Relaxed structures from a DFT study of the C vacancy at the Si core of the Lomer edge dislocation in SiC (F-43m)

They can include metastable forms and reference structures, such as a clean host or a free molecule. Learned potentials proposed many of the starting structures, and made any amorphous part.

The defect in the dipole's cell (C279Si280, charge -2), relaxed in r2SCAN:
559
Lattice="15.3561 -15.482 -1.5404 15.3562 15.482 1.5401 0 0 12.3218" pbc="T T T"
Si 15.305 -13.822 -0.002
C 13.907 -12.652 0
C 16.954 -12.726 -0.001
Si 15.74 -9.395 0
Si 18.818 -9.443 -0.003
Si 12.732 -9.314 0
Si 9.726 -9.202 0
C 14.27 -8.26 0.001
C 17.305 -8.302 0.002
C 20.422 -8.35 0.001
C 8.187 -8.189 0.001
C 11.267 -8.202 0.001
Si 6.649 -5.149 0
Si 9.724 -5.149 0
Si 12.734 -5.063 0
Si 15.732 -4.988 0.002
Si 18.819 -4.95 0.002
Si 21.966 -4.888 0
Si 25.121 -4.889 0
C 8.187 -4.167 -0.001
C 5.177 -4.051 0
C 11.197 -4.051 0
C 14.172 -3.909 0.002
C 17.219 -3.861 0.002
C 20.342 -3.794 0.001
C 26.745 -3.795 0.001
C 23.543 -3.697 0.001
Si 7.025 -1 -0.009
Si 9.352 -1 -0.008
Si 4.142 -0.691 0.01
Si 12.232 -0.691 0.01
Si 1.109 -0.584 0
Si 15.265 -0.584 0
Si 18.363 -0.518 0.001
Si 28.723 -0.518 0.001
Si 21.553 -0.367 0
Si 25.534 -0.367 0
C 8.183 2.402 1.388
C 15.06 -14.907 1.541
Si 14.07 -11.563 1.54
Si 17.119 -11.634 1.538
C 18.754 -10.563 1.538
C 15.659 -10.489 1.54
C 12.673 -10.372 1.54
Si 8.187 -7.173 1.541
Si 11.269 -7.178 1.541
Si 14.284 -7.191 1.541
Si 17.323 -7.194 1.541
Si 20.432 -7.212 1.54
C 6.641 -6.168 1.541
C 9.733 -6.168 1.541
C 12.776 -6.113 1.541
C 15.788 -6.082 1.542
C 18.866 -6.077 1.543
C 21.989 -6.044 1.54
Si 8.187 -3.156 1.536
Si 5.247 -3.003 1.539
Si 11.127 -3.004 1.539
Si 14.051 -2.827 1.547
Si 17.1 -2.759 1.542
Si 20.259 -2.671 1.541
Si 26.828 -2.672 1.541
Si 23.543 -2.543 1.541
C 6.77 -2.036 1.532
C 9.604 -2.037 1.533
C 3.902 -1.773 1.55
C 15.477 -1.675 1.542
C 18.567 -1.614 1.541
C 28.519 -1.615 1.541
C 21.774 -1.483 1.541
C 25.313 -1.483 1.541
Si 6.214 1.426 1.488
Si 10.162 1.422 1.486
Si 3.035 1.593 1.531
Si 13.34 1.591 1.531
Si 16.425 1.66 1.538
Si 19.442 1.758 1.54
Si 27.644 1.758 1.54
Si 22.255 2.085 1.54
Si 24.832 2.085 1.54
C 4.76 2.654 1.528
C 11.614 2.652 1.528
C 14.776 2.755 1.539
C 17.823 2.83 1.54
C 20.704 3.05 1.54
C 26.383 3.05 1.54
C 23.543 3.322 1.54
Si 6.608 5.931 1.522
Si 9.765 5.928 1.522
Si 12.911 6.037 1.537
Si 15.989 6.087 1.54
Si 18.997 6.167 1.54
Si 22.003 6.28 1.541
C 8.187 7.097 1.533
C 11.307 7.13 1.54
C 14.424 7.179 1.542
C 17.459 7.221 1.541
C 20.463 7.28 1.541
Si 18.996 10.419 1.54
Si 12.911 10.531 1.543
Si 15.997 10.493 1.542
C 14.511 11.62 1.542
C 17.558 11.573 1.542
C 12.473 -1.775 1.55
Si 8.186 3.566 3.017
Si 15.311 -13.821 3.081
C 13.912 -12.652 3.081
C 16.962 -12.726 3.081
Si 18.826 -9.45 3.08
Si 15.745 -9.397 3.08
Si 12.734 -9.315 3.081
Si 9.727 -9.202 3.081
C 20.432 -8.363 3.08
C 14.273 -8.262 3.081
C 17.312 -8.307 3.08
C 8.187 -8.19 3.081
C 11.268 -8.203 3.081
Si 6.649 -5.149 3.08
Si 9.724 -5.149 3.08
Si 12.733 -5.064 3.081
Si 15.733 -4.99 3.083
Si 18.82 -4.952 3.081
Si 21.967 -4.891 3.081
Si 25.119 -4.892 3.081
C 8.187 -4.165 3.079
C 5.177 -4.051 3.081
C 11.197 -4.052 3.081
C 14.172 -3.911 3.085
C 17.218 -3.862 3.081
C 20.342 -3.795 3.081
C 26.744 -3.796 3.081
C 23.543 -3.699 3.081
Si 7.036 -1.026 3.074
Si 9.339 -1.027 3.074
Si 4.173 -0.676 3.076
Si 12.201 -0.676 3.076
Si 1.122 -0.583 3.079
Si 15.252 -0.583 3.079
Si 18.357 -0.517 3.08
Si 28.729 -0.517 3.08
Si 21.551 -0.367 3.08
Si 25.535 -0.367 3.08
C 5.891 0.386 3.071
C 10.485 0.385 3.072
C 2.79 0.515 3.079
C 13.585 0.514 3.079
C 16.671 0.575 3.081
C 19.765 0.672 3.081
C 27.322 0.673 3.081
C 22.725 1.068 3.081
C 24.362 1.068 3.081
Si 11.471 3.749 3.07
Si 4.902 3.751 3.07
Si 14.611 3.847 3.078
Si 17.66 3.919 3.08
Si 20.61 4.102 3.08
Si 26.476 4.102 3.08
Si 23.543 4.289 3.08
C 6.592 4.772 3.067
C 9.781 4.771 3.067
C 12.976 4.917 3.078
C 16.071 4.993 3.08
C 19.056 5.11 3.081
C 22.014 5.272 3.081
C 25.072 5.272 3.081
Si 8.187 8.255 3.076
Si 11.297 8.269 3.08
Si 14.407 8.287 3.082
Si 17.445 8.29 3.081
Si 20.46 8.303 3.081
C 9.741 9.437 3.08
C 12.864 9.404 3.083
C 15.942 9.399 3.082
C 18.954 9.369 3.081
Si 14.63 12.722 3.082
Si 17.679 12.655 3.087
C 16.253 13.808 3.082
C 15.06 -14.907 4.621
Si 14.07 -11.563 4.621
Si 17.119 -11.634 4.623
C 18.754 -10.563 4.623
C 15.658 -10.489 4.621
C 12.673 -10.372 4.621
Si 8.187 -7.174 4.621
Si 11.269 -7.179 4.621
Si 14.284 -7.192 4.62
Si 17.323 -7.195 4.62
Si 20.433 -7.212 4.621
C 6.641 -6.168 4.621
C 9.732 -6.168 4.621
C 12.775 -6.115 4.621
C 15.789 -6.085 4.62
C 18.866 -6.077 4.619
C 21.989 -6.045 4.621
Si 8.187 -3.158 4.621
Si 5.251 -3.006 4.621
Si 11.123 -3.006 4.621
Si 14.042 -2.82 4.621
Si 17.096 -2.759 4.62
Si 20.257 -2.671 4.62
Si 26.83 -2.671 4.62
Si 23.543 -2.544 4.62
C 6.769 -2.036 4.621
C 9.604 -2.036 4.621
C 3.924 -1.755 4.621
C 12.45 -1.756 4.621
C 15.469 -1.671 4.621
C 18.563 -1.613 4.62
C 28.524 -1.613 4.62
C 21.773 -1.482 4.62
C 25.314 -1.482 4.62
Si 6.231 1.432 4.621
Si 10.145 1.43 4.621
Si 3.046 1.596 4.621
Si 13.329 1.596 4.621
Si 16.419 1.661 4.621
Si 19.439 1.758 4.621
Si 27.647 1.758 4.621
Si 22.254 2.085 4.621
Si 24.832 2.085 4.621
C 8.185 2.4 4.621
C 4.772 2.655 4.621
C 11.602 2.654 4.621
C 14.768 2.756 4.621
C 17.819 2.83 4.621
C 20.702 3.049 4.621
C 26.384 3.049 4.621
C 23.543 3.322 4.621
Si 6.625 5.923 4.62
Si 9.749 5.922 4.621
Si 12.903 6.03 4.621
Si 15.985 6.085 4.621
Si 18.995 6.166 4.621
Si 22.003 6.28 4.621
C 8.187 7.096 4.621
C 11.298 7.118 4.621
C 14.418 7.173 4.621
C 17.456 7.219 4.621
C 20.462 7.279 4.621
Si 18.996 10.418 4.621
Si 12.91 10.529 4.621
Si 15.996 10.491 4.623
C 14.512 11.62 4.622
C 17.557 11.571 4.625
Si 15.305 -13.822 6.163
C 13.907 -12.652 6.161
C 16.954 -12.726 6.163
Si 15.74 -9.395 6.162
Si 18.818 -9.444 6.164
Si 12.732 -9.315 6.161
Si 9.726 -9.202 6.161
C 14.27 -8.261 6.161
C 17.305 -8.302 6.16
C 20.422 -8.35 6.16
C 8.187 -8.189 6.161
C 11.266 -8.202 6.161
Si 6.65 -5.149 6.161
Si 9.724 -5.149 6.161
Si 12.733 -5.065 6.16
Si 15.733 -4.99 6.158
Si 18.819 -4.95 6.159
Si 21.966 -4.888 6.16
Si 25.121 -4.889 6.16
C 8.187 -4.165 6.162
C 5.177 -4.051 6.161
C 11.196 -4.052 6.161
C 14.172 -3.911 6.157
C 17.217 -3.861 6.159
C 20.341 -3.794 6.16
C 26.745 -3.795 6.16
C 23.543 -3.697 6.16
Si 7.036 -1.026 6.168
Si 9.339 -1.027 6.168
Si 4.173 -0.676 6.165
Si 12.201 -0.676 6.166
Si 1.122 -0.583 6.163
Si 15.252 -0.583 6.163
Si 18.357 -0.517 6.161
Si 28.729 -0.517 6.161
Si 21.551 -0.367 6.161
Si 25.536 -0.367 6.161
C 5.891 0.386 6.17
C 10.484 0.385 6.171
C 2.79 0.515 6.162
C 13.585 0.514 6.162
C 16.671 0.574 6.161
C 19.765 0.672 6.161
C 27.322 0.672 6.161
C 22.725 1.068 6.161
C 24.362 1.068 6.161
Si 8.186 3.567 6.224
Si 11.471 3.749 6.172
Si 4.902 3.751 6.171
Si 14.611 3.847 6.164
Si 17.66 3.919 6.162
Si 20.61 4.102 6.161
Si 26.476 4.102 6.161
Si 23.543 4.289 6.161
C 6.592 4.772 6.174
C 9.781 4.771 6.174
C 12.976 4.917 6.163
C 16.071 4.993 6.161
C 19.057 5.11 6.161
C 22.014 5.272 6.161
C 25.072 5.272 6.161
Si 8.187 8.255 6.165
Si 11.297 8.268 6.161
Si 14.406 8.285 6.16
Si 17.445 8.289 6.161
Si 20.46 8.303 6.161
C 9.741 9.437 6.161
C 12.864 9.404 6.159
C 15.94 9.396 6.16
C 18.954 9.368 6.161
Si 14.634 12.723 6.16
Si 17.688 12.662 6.161
C 16.261 13.812 6.161
C 15.043 -14.911 7.701
Si 14.061 -11.563 7.703
Si 17.101 -11.634 7.706
C 18.728 -10.553 7.701
C 15.646 -10.486 7.701
C 12.668 -10.37 7.701
Si 8.187 -7.173 7.701
Si 11.268 -7.178 7.701
Si 14.282 -7.191 7.701
Si 17.319 -7.191 7.7
Si 20.425 -7.202 7.699
Si 23.543 -7.219 7.704
C 6.641 -6.168 7.701
C 9.732 -6.168 7.701
C 12.774 -6.113 7.701
C 15.785 -6.081 7.7
C 18.86 -6.071 7.699
C 21.986 -6.038 7.7
Si 8.187 -3.156 7.706
Si 5.247 -3.004 7.703
Si 11.127 -3.004 7.703
Si 14.05 -2.827 7.695
Si 17.1 -2.76 7.7
Si 20.258 -2.67 7.7
Si 26.829 -2.671 7.7
Si 23.543 -2.543 7.701
C 6.77 -2.036 7.709
C 9.604 -2.037 7.709
C 3.902 -1.773 7.692
C 12.472 -1.774 7.692
C 15.477 -1.675 7.7
C 18.567 -1.615 7.7
C 28.52 -1.615 7.7
C 21.774 -1.483 7.701
C 25.313 -1.483 7.701
Si 3.035 1.592 7.71
Si 13.34 1.591 7.711
Si 16.425 1.66 7.704
Si 19.442 1.758 7.702
Si 27.644 1.758 7.702
Si 22.255 2.085 7.701
Si 24.832 2.085 7.701
C 4.76 2.654 7.713
C 11.614 2.652 7.714
C 14.776 2.755 7.703
C 17.823 2.83 7.701
C 20.704 3.049 7.701
C 26.383 3.049 7.701
C 23.543 3.322 7.701
Si 6.608 5.931 7.718
Si 9.765 5.928 7.719
Si 12.911 6.036 7.705
Si 15.989 6.086 7.702
Si 18.997 6.167 7.701
Si 22.003 6.28 7.701
C 8.187 7.097 7.708
C 11.307 7.13 7.701
C 14.424 7.178 7.7
C 17.459 7.221 7.701
C 20.463 7.28 7.701
Si 18.997 10.418 7.7
Si 12.911 10.531 7.699
Si 15.997 10.491 7.698
C 14.513 11.62 7.699
C 17.558 11.571 7.697
Si 6.214 1.426 7.753
Si 10.162 1.422 7.756
C 8.184 2.403 7.854
Si 15.284 -13.822 9.242
C 13.889 -12.653 9.241
C 16.905 -12.731 9.242
Si 15.736 -9.394 9.241
Si 18.81 -9.439 9.241
Si 12.73 -9.314 9.241
Si 9.726 -9.201 9.242
C 14.267 -8.259 9.241
C 17.299 -8.298 9.241
C 20.407 -8.332 9.241
C 8.187 -8.188 9.242
C 11.265 -8.201 9.242
Si 6.649 -5.149 9.242
Si 9.724 -5.149 9.242
Si 12.733 -5.063 9.242
Si 15.732 -4.988 9.241
Si 18.818 -4.949 9.241
Si 21.965 -4.887 9.241
Si 25.121 -4.887 9.241
C 8.187 -4.167 9.243
C 5.177 -4.051 9.243
C 11.197 -4.051 9.243
C 14.171 -3.909 9.24
C 17.218 -3.861 9.241
C 20.341 -3.793 9.241
C 26.746 -3.794 9.241
C 23.543 -3.697 9.241
Si 4.142 -0.691 9.232
Si 12.232 -0.691 9.233
Si 1.109 -0.584 9.242
Si 15.265 -0.584 9.242
Si 18.363 -0.518 9.241
Si 28.723 -0.518 9.241
Si 21.553 -0.367 9.241
Si 25.534 -0.367 9.241
C 5.783 0.325 9.227
C 10.594 0.323 9.229
C 2.756 0.503 9.243
C 13.62 0.502 9.242
C 16.687 0.57 9.241
C 19.772 0.671 9.241
C 27.315 0.671 9.241
C 22.726 1.068 9.241
C 24.361 1.068 9.241
Si 14.629 3.847 9.247
Si 17.669 3.918 9.243
Si 20.613 4.102 9.242
Si 26.473 4.103 9.242
Si 23.543 4.289 9.242
C 13.001 4.927 9.242
C 16.084 4.996 9.241
C 19.062 5.112 9.241
C 22.016 5.273 9.241
C 25.07 5.273 9.241
Si 11.305 8.278 9.239
Si 14.411 8.289 9.241
Si 17.448 8.291 9.241
Si 20.461 8.304 9.241
C 9.744 9.443 9.241
C 12.869 9.41 9.239
C 15.945 9.401 9.24
C 18.955 9.369 9.241
Si 14.631 12.722 9.24
Si 17.68 12.655 9.235
C 16.253 13.808 9.24
Si 7.025 -1 9.25
Si 9.352 -1 9.251
Si 4.869 3.756 9.261
Si 11.505 3.751 9.264
C 6.543 4.809 9.259
C 9.827 4.804 9.261
Si 8.184 3.638 9.501
C 15.043 -14.911 10.783
Si 14.061 -11.563 10.78
Si 17.101 -11.634 10.777
C 18.728 -10.553 10.781
C 15.646 -10.485 10.782
C 12.668 -10.37 10.782
Si 8.187 -7.173 10.782
Si 11.269 -7.178 10.782
Si 14.282 -7.191 10.782
Si 17.319 -7.191 10.782
Si 20.425 -7.202 10.783
Si 23.543 -7.219 10.779
C 6.641 -6.169 10.782
C 9.733 -6.169 10.782
C 12.775 -6.113 10.782
C 15.785 -6.081 10.782
C 18.861 -6.071 10.784
C 21.986 -6.038 10.782
Si 8.187 -3.155 10.782
Si 5.248 -3 10.782
Si 11.126 -3 10.782
Si 14.049 -2.823 10.782
Si 17.101 -2.76 10.782
Si 20.258 -2.67 10.782
Si 26.828 -2.671 10.782
Si 23.543 -2.543 10.782
C 6.772 -2.034 10.782
C 9.602 -2.035 10.782
C 3.904 -1.768 10.782
C 12.47 -1.769 10.782
C 15.481 -1.676 10.782
C 18.569 -1.615 10.782
C 28.518 -1.615 10.782
C 21.775 -1.483 10.782
C 25.312 -1.483 10.782
Si 6.059 1.419 10.782
Si 10.299 1.424 10.784
Si 2.988 1.601 10.782
Si 13.385 1.601 10.782
Si 16.447 1.66 10.782
Si 19.451 1.758 10.782
Si 27.636 1.758 10.782
Si 22.257 2.085 10.782
Si 24.83 2.085 10.782
C 11.768 2.645 10.782
C 4.607 2.651 10.781
C 14.827 2.749 10.782
C 17.842 2.829 10.782
C 20.71 3.05 10.782
C 26.377 3.05 10.782
C 23.543 3.323 10.782
Si 6.586 5.961 10.782
Si 9.786 5.96 10.782
Si 12.92 6.041 10.782
Si 15.994 6.087 10.782
Si 18.999 6.167 10.782
Si 22.004 6.281 10.782
C 8.187 7.109 10.782
C 11.322 7.148 10.782
C 14.431 7.182 10.782
C 17.462 7.222 10.782
C 20.464 7.28 10.782
Si 18.997 10.419 10.782
Si 12.912 10.532 10.781
Si 15.998 10.493 10.781
C 14.512 11.621 10.781
C 17.559 11.573 10.78
Si 8.185 3.634 12.059
C 5.783 0.325 12.336
C 10.596 0.321 12.337
C 2.756 0.503 12.321
C 13.62 0.502 12.321
C 16.688 0.57 12.323
C 19.772 0.671 12.322
C 27.315 0.671 12.322
C 22.726 1.068 12.322
C 24.361 1.068 12.322
Si 4.869 3.756 12.302
Si 11.505 3.752 12.3
Si 14.629 3.847 12.316
Si 17.669 3.919 12.321
Si 20.613 4.103 12.322
Si 26.473 4.103 12.322
Si 23.543 4.289 12.322
C 6.543 4.808 12.303
C 9.828 4.804 12.302
C 13.001 4.927 12.321
C 16.084 4.996 12.322
C 19.062 5.112 12.322
C 22.016 5.273 12.322
C 25.07 5.273 12.322
Si 11.305 8.278 12.324
Si 14.411 8.29 12.323
Si 17.447 8.291 12.322
Si 20.461 8.304 12.322
C 9.744 9.443 12.322
C 12.869 9.41 12.324
C 15.945 9.401 12.323
C 18.955 9.369 12.322
Si 14.629 12.721 12.323
Si 17.681 12.659 12.322
C 16.25 13.806 12.322
